Relaxed surfaces of PrRh2Zn9 (I41/amd)

Miller indices refer to the conventional cell with roughly a = 10.6 Å, c = 7.0 Å. A slab's termination, or an adsorbate's site, needn't be the most stable one. Unless it was free, the lattice is the bulk crystal's, which may come from another functional.

A (312) slab (10 Pr, 20 Rh and 90 Zn atoms), relaxed in r2SCAN+rVV10 with the first 53 atoms held:
120
Lattice="8.1069 0 0 2.296 19.2469 0 0 0 29.3637" pbc="T T F"
Zn 2.423 5.564 12.092
Zn 8.919 12.923 12.32
Rh 0.726 1.798 12.423
Rh 4.78 1.798 12.423
Zn 2.936 9.921 12.526
Zn 9.432 17.28 12.754
Zn 5.199 15.2 13.078
Zn 2.761 3.186 13.157
Zn 8.442 4.156 13.333
Zn 6.494 12.935 13.306
Zn 7.805 15.417 13.334
Zn 8.284 6.764 13.51
Zn 2.753 0.397 13.61
Pr 5.354 5.209 13.61
Rh 2.601 7.615 13.61
Pr 7.955 10.02 13.61
Zn 2.448 14.832 13.61
Rh 3.749 17.238 13.61
Zn 5.024 8.465 13.709
Zn 6.815 2.294 13.913
Zn 4.866 11.073 13.886
Zn 7.8 19.059 13.885
Zn 8.109 0.029 14.141
Zn 2.44 12.043 14.062
Zn 6.172 17.196 14.465
Zn 2.265 5.308 14.693
Rh 4.475 13.431 14.796
Rh 8.529 13.431 14.796
Zn 4.389 2.306 14.899
Zn 2.778 9.665 15.127
Zn 6.652 7.585 15.451
Zn 6.51 14.819 15.53
Zn 7.946 5.321 15.679
Zn 1.15 7.803 15.707
Zn 4.084 15.789 15.706
Zn 3.926 18.396 15.883
Rh 4.053 0 15.982
Pr 1.3 2.406 15.982
Zn 3.901 7.218 15.982
Rh 5.201 9.623 15.982
Zn 6.502 12.029 15.982
Pr 9.103 16.841 15.982
Zn 6.477 0.851 16.082
Zn 6.319 3.458 16.259
Zn 9.253 11.444 16.257
Zn 2.457 13.926 16.286
Zn 3.893 4.428 16.434
Zn 3.751 11.661 16.514
Zn 7.625 9.582 16.838
Zn 6.014 16.94 17.066
Rh 1.874 5.816 17.169
Rh 5.928 5.816 17.169
Zn 8.138 13.939 17.272
Zn 5.896 5.799 7.913
Zn 1.286 8.964 8.629
Zn 3.225 2.746 8.817
Zn 7.949 4.51 8.859
Rh 5.602 3.605 9.052
Pr 2.818 6.028 9.063
Zn 7.75 7.122 9.105
Pr 8.241 1.341 9.162
Zn 5.349 8.241 9.316
Zn 5.14 1.287 9.885
Rh 3.169 9.316 10.095
Zn 9.692 17.445 10.164
Rh 7.556 9.403 10.267
Zn 5.664 5.7 10.472
Zn 1.449 3.609 10.688
Zn 1.37 10.974 10.69
Zn 2.778 1.254 10.928
Zn 7.019 11.805 10.902
Zn 4.076 3.808 11.033
Zn 6.925 14.36 11.067
Rh 8.076 5.631 11.219
Zn 6.817 3.224 11.342
Zn 1.312 7.959 11.343
Rh 9.296 15.246 11.325
Zn 3.573 16.072 11.261
Pr 6.573 17.602 11.328
Zn 5.317 9.979 11.351
Pr 3.898 12.847 11.368
Zn 4.058 7.457 11.545
Zn 3.478 18.664 11.499
Zn 6.77 0.391 11.669
Zn 6.634 7.662 11.823
Zn 4.288 2.032 17.589
Zn 2.326 19.185 17.764
Zn 3.58 16.939 18
Zn 8.014 7.123 18.11
Zn 5.573 8.109 18.146
Zn 2.675 0.184 18.17
Zn 8.012 4.384 18.199
Pr 2.454 9.201 18.215
Rh 6.775 2.047 18.325
Rh 7.719 11.675 18.342
Pr 5.064 14.01 18.278
Zn 7.64 18.878 18.328
Zn 5.303 10.601 18.368
Zn 2.145 12.478 18.379
Zn 2.569 3.87 18.626
Zn 3.871 6.188 18.601
Zn 1.955 15.082 18.576
Zn 7.647 15.985 18.753
Zn 5.36 4.004 18.879
Zn 0.997 2.012 19.194
Zn 7.587 9.377 19.426
Rh 5.615 17.351 19.541
Rh 9.664 17.451 19.552
Zn 7.947 13.627 20.089
Zn 3.71 11.474 20.24
Zn 7.069 0.58 20.27
Zn 3.666 18.679 20.269
Zn 9.219 11.354 20.418
Zn 6.251 11.723 20.398
Zn 3.646 15.944 20.547
Rh 2.399 13.634 20.603
Zn 7.601 17.82 20.903
Zn 6.331 15.478 21.014
Zn 9.113 15.61 21.208
Zn 4.744 13.582 21.383

A (411) slab (10 Pr, 20 Rh and 90 Zn atoms), relaxed in r2SCAN+rVV10 with the first 44 atoms held:
120
Lattice="12.4498 0 0 1.3428 12.5752 0 0 0 27.1947" pbc="T T F"
Zn 9.18 3.865 11.604
Zn 12.754 8.064 11.644
Pr 9.81 0.652 11.667
Zn 11.368 5.787 11.702
Zn 6.739 10.175 11.656
Rh 6.225 0 11.962
Zn 2.424 6.788 12.222
Zn 7.054 2.4 12.269
Zn 1.038 4.512 12.281
Zn 4.613 8.71 12.32
Pr 3.982 11.923 12.258
Zn 5.143 6.153 12.51
Zn 0.323 1.702 12.585
Zn 10.332 8.013 12.636
Zn 9.261 10.619 12.849
Rh 5.004 3.68 13.145
Rh 11.229 3.68 13.145
Zn 7.263 4.878 13.088
Rh 11.901 9.968 13.145
Zn 2.746 2.482 13.201
Zn 2.09 9.316 13.44
Zn 9.686 5.658 13.704
Zn 13.47 11.922 13.653
Zn 4.865 1.207 13.779
Zn 8.97 2.848 14.009
Zn 2.955 4.96 14.02
Pr 7.369 8.012 14.032
Zn 6.739 11.225 13.969
Zn 7.585 0.572 14.067
Rh 3.784 7.36 14.327
Zn 11.09 1.573 14.587
Pr 12.648 6.708 14.623
Zn 4.613 9.76 14.634
Zn 11.047 11.872 14.646
Zn 0.829 3.495 14.685
Zn 1.36 0.938 14.875
Zn 10.332 9.062 14.95
Zn 6.548 2.798 15.001
Zn 5.477 5.404 15.214
Rh 8.117 4.752 15.51
Rh 2.563 11.04 15.51
Rh 8.788 11.04 15.51
Zn 4.822 12.238 15.453
Zn 12.754 9.842 15.566
Zn 11.204 3.945 7.931
Zn 4.036 5.874 7.938
Zn 7.779 12.506 7.978
Zn 3.139 8.29 8.42
Zn 8.944 0.323 8.477
Zn 0.863 2.664 8.452
Rh 5.764 7.589 8.562
Zn 3.294 3.603 8.693
Rh 11.04 1.586 8.846
Rh 4.867 1.695 8.831
Zn 8.278 7.035 8.927
Zn 7.277 9.624 8.878
Zn 12.509 11.652 8.933
Zn 2.673 0.612 9.183
Zn 8.987 2.956 9.174
Zn 13.048 9.093 9.154
Zn 2.634 10.961 9.293
Pr 1.072 5.857 9.402
Rh 9.985 5.232 9.589
Zn 10.829 7.623 9.697
Zn 4.836 9.691 9.819
Zn 6.135 11.937 9.835
Zn 7.078 1.439 9.935
Pr 6.351 4.576 9.902
Zn 8.889 11.34 10.076
Zn 0.382 0.574 10.265
Zn 4.111 6.876 10.314
Zn 11.062 10.067 10.603
Rh 1.962 2.562 10.702
Zn 11.711 3.286 10.651
Rh 2.573 8.924 10.848
Rh 8.801 8.913 10.826
Zn 6.538 7.688 10.933
Zn 4.524 1.963 11.246
Zn 3.448 4.525 11.261
Zn 13.428 10.879 11.34
Zn 8.679 6.414 11.463
Zn 10.785 4.11 15.741
Zn 9.695 6.719 15.982
Zn 5.884 0.45 16.085
Zn 2.439 8.585 16.141
Pr 3.596 2.827 16.282
Zn 2.976 6.044 16.323
Zn 6.499 10.235 16.298
Zn 5.12 7.952 16.445
Zn 12.995 12.348 16.377
Rh 12.481 2.158 16.755
Pr 8.874 1.486 16.877
Zn 7.273 6.681 16.915
Zn 8.662 8.916 16.865
Zn 0.9 4.589 17.032
Zn 10.821 10.813 17.023
Zn 1.762 0.172 17.539
Zn 6.712 3.739 17.461
Zn 11.328 8.314 17.452
Zn 4.069 10.214 17.539
Rh 11.255 5.802 17.692
Rh 5.057 5.789 17.857
Rh 5.717 12.059 17.918
Zn 9.035 4.634 17.975
Zn 1.016 7.017 17.98
Zn 8.298 11.588 18.111
Zn 5.995 1.435 18.462
Zn 11.172 3.411 18.461
Zn 3.462 7.757 18.473
Pr 1.122 10.194 18.545
Zn 11.531 0.823 18.722
Zn 1.469 2.715 18.71
Zn 2.774 5.113 18.725
Zn 9.324 7.157 18.85
Rh 9.712 9.678 18.991
Pr 6.571 9.033 19.075
Zn 3.528 1.395 19.173
Zn 4.849 3.66 19.158
Zn 7.073 5.712 19.29
Zn 10.864 11.908 19.317
